Relaxed surfaces of CaGe2O5 (Pbam)

Miller indices refer to the conventional cell with roughly a = 7.3 Å, b = 8.3 Å, c = 5.7 Å. A slab's termination, or an adsorbate's site, needn't be the most stable one. Unless it was free, the lattice is the bulk crystal's, which may come from another functional.

A (112) slab (20 Ca, 40 Ge and 100 O atoms), relaxed in r2SCAN:
160
Lattice="11.0587 0 0 -1.3827 12.3745 0 0 0 28.2228" pbc="T T F"
O -0.367 7.289 7.709
O 7.189 11.036 7.934
O 4.374 0.858 8.034
O 1.449 10.948 8.042
O 4.765 3.512 8.183
O 4.233 6.73 8.215
O 9.448 9.747 8.242
Ca 1.85 6.907 8.391
O 9.603 2.664 8.494
O 11.014 0.157 8.564
Ge 2.831 0.265 8.555
O 1.838 1.754 8.682
O 2.938 8.861 8.813
Ca 5.945 5.286 8.875
Ge 0 1.901 9.033
Ge 5.335 2.065 8.976
Ge -0.809 8.365 8.967
Ca 9.794 4.93 9.106
Ge 4.651 8.15 9.124
Ge 8.73 11.131 9.085
Ge 6.019 11.491 9.121
O 6.45 7.673 9.298
O 6.55 0.642 9.38
Ge 2.004 10.186 9.642
Ca 2.874 3.674 9.741
O 5.097 10.033 9.678
O 0.576 3.753 9.756
O 6.629 3.177 10
O 0.043 6.612 10.021
O 0.494 9.227 10.069
O 1.627 11.989 10.248
O 7.333 11.834 10.269
O 7.911 5.858 10.358
O 2.435 5.923 10.486
O 9.12 8.368 10.473
O 4.417 2.146 10.59
Ca 8.347 1.804 10.653
O 4.733 4.895 10.819
Ge 7.483 7.64 10.814
O 9.561 10.903 10.797
O 10.734 1.674 10.856
O 4.394 7.818 10.932
O 2.997 10.094 11.226
O 9.345 3.918 11.274
Ge 5.576 3.309 11.512
Ge 0.113 3.356 11.503
Ge 0.966 6.574 11.519
Ca 1.301 0.298 11.639
Ge -0.746 9.463 11.64
Ge 4.797 9.584 11.588
Ca 4.745 0.118 11.729
Ge 3.825 6.241 11.675
O 6.593 8.989 11.722
O 1.884 2.862 11.845
Ge 8.352 5.201 12.116
O 0.395 5.047 12.321
O 5.25 11.248 12.297
O 6.314 1.81 12.381
O 0.07 7.952 12.366
Ca 7.639 11.127 12.408
O 7.935 6.956 12.52
O 6.765 4.41 12.553
O 0.362 10.618 12.65
O 2.399 6.932 12.663
O 8.657 1.058 13.01
O 4.364 3.579 13.029
O 3.033 0.975 13.076
O 4.78 6.174 13.223
O 9.215 9.603 13.171
Ca 2.032 9.207 13.329
O -0.284 2.838 13.416
Ge 2.773 2.785 13.441
O 4.408 9.178 13.364
O 9.518 12.318 13.446
O 9.272 5.109 13.74
O 3.013 11.377 13.89
Ge 7.223 1.706 13.982
Ca 6.284 7.928 13.995
Ge 0.007 4.595 14.12
Ge 5.574 4.693 14.063
Ge 4.831 10.854 14.103
Ge 10.056 1.368 14.241
Ca 9.613 7.521 14.228
Ge -0.736 10.756 14.16
O 1.825 4.072 14.332
O 6.625 10.34 14.483
O 6.505 0.237 14.807
Ge 3.448 0.29 14.782
O 6.378 3.131 14.777
Ca 2.806 6.242 14.893
O 0.43 6.271 14.859
O 0.058 9.275 15
O 3.188 2.1 15.147
O 6.682 5.846 15.052
O 8.622 2.016 15.212
O 0.474 11.87 15.193
O 4.476 4.831 15.573
O 2.439 8.517 15.559
O 7.962 8.493 15.703
O 9.131 11.039 15.67
O -0.093 1.264 15.841
Ca 8.258 4.322 15.815
O -0.412 4.201 15.925
O 4.768 7.497 15.857
O 4.443 10.402 15.902
Ge 7.545 10.248 16.107
O 4.336 0.212 16.378
Ca 1.475 2.957 16.494
O 9.304 6.46 16.501
Ge 1.013 9.208 16.548
Ca 4.92 2.777 16.584
Ge 0.041 5.865 16.634
Ge 5.584 5.985 16.582
Ge 3.872 8.875 16.704
Ge -0.738 12.14 16.71
Ge 4.725 12.093 16.72
O 6.551 11.531 16.949
O 1.841 5.355 16.996
O 0.444 7.631 17.29
O 6.545 1.401 17.367
O 6.335 4.546 17.426
Ge 8.413 7.809 17.409
O 0.105 10.554 17.404
O 1.803 0.929 17.632
Ca 8.932 1.271 17.57
O 2.403 9.526 17.737
O 6.776 7.081 17.75
O 7.985 9.591 17.865
O 3.211 3.46 17.975
O 8.564 3.615 17.954
O 4.343 6.222 18.154
O 4.795 8.837 18.201
O 9.267 12.272 18.223
O -0.259 5.416 18.545
O 4.262 11.696 18.467
Ca 1.963 11.775 18.482
Ge 2.834 5.263 18.581
O 10.729 2.432 18.843
O 9.447 7.776 18.925
Ge 9.878 3.958 19.102
Ge 7.167 4.318 19.138
Ge 0.187 7.299 19.099
Ca 6.103 10.519 19.117
Ge 0.886 1.01 19.246
Ge 6.221 1.173 19.19
Ge 5.647 7.084 19.256
Ca -1.107 10.163 19.348
O 1.9 6.588 19.41
O 4.383 1.32 19.541
O 7.677 0.41 19.729
Ge 3.39 2.809 19.668
O 6.266 2.918 19.659
Ca 2.988 8.542 19.832
O 6.449 5.702 19.98
O 0.605 8.719 20.008
O 0.073 11.937 20.04
O 1.847 2.217 20.189
O 3.389 4.501 20.181
O 8.708 4.413 20.289
O 5.205 8.16 20.513

A (001) slab (8 Ca, 16 Ge and 40 O atoms), relaxed in r2SCAN with the first 24 atoms held:
64
Lattice="7.3145 0 0 0 8.2941 0 0 0 26.2843" pbc="T T F"
O 1.151 0.457 11.563
Ca 4.646 1.379 11.563
Ca 0.989 2.768 11.563
O 4.808 3.69 11.563
O 2.507 4.605 11.563
Ca 6.326 5.526 11.563
Ca 2.668 6.915 11.563
O 6.164 7.837 11.563
Ge 0 0 12.974
Ge 3.657 4.147 12.974
O 6.541 1.72 13.052
O 2.884 2.427 13.052
O 4.43 5.867 13.052
O 0.773 6.574 13.052
O 3.657 0 13.232
O 0 4.147 13.232
O 1.146 0.596 14.424
Ge 2.863 1.209 14.424
Ge 6.52 2.938 14.424
O 4.803 3.551 14.424
O 2.511 4.743 14.424
Ge 0.794 5.356 14.424
Ge 4.452 7.085 14.424
O 6.168 7.698 14.424
O 3.657 0 7.723
O 0 4.147 7.723
O 1.094 0.682 8.698
O 4.752 3.465 8.698
O 2.563 4.83 8.698
O 6.22 7.612 8.698
Ge 2.75 0.995 8.94
Ge 6.407 3.152 8.94
Ge 0.907 5.142 8.94
Ge 4.565 7.299 8.94
Ge 0 0 10.016
O 6.455 1.704 9.966
O 2.797 2.443 9.966
Ge 3.657 4.147 10.016
O 4.517 5.851 9.966
O 0.86 6.59 9.966
O 3.657 0 10.151
O 0 4.147 10.151
O 3.657 0 15.633
O 0 4.147 15.633
Ge 0 0 15.819
O 6.553 1.724 15.803
O 2.896 2.423 15.803
Ge 3.657 4.147 15.819
O 4.419 5.871 15.803
O 0.762 6.57 15.803
O 1.216 0.437 17.187
O 4.873 3.711 17.187
O 2.441 4.584 17.187
O 6.098 7.858 17.187
Ca 4.73 1.463 17.398
Ca 1.073 2.684 17.398
Ca 6.242 5.61 17.398
Ca 2.585 6.831 17.398
Ge 0 0 18.538
Ge 3.657 4.147 18.538
O 6.738 1.558 18.936
O 3.081 2.589 18.936
O 4.233 5.705 18.936
O 0.576 6.736 18.936
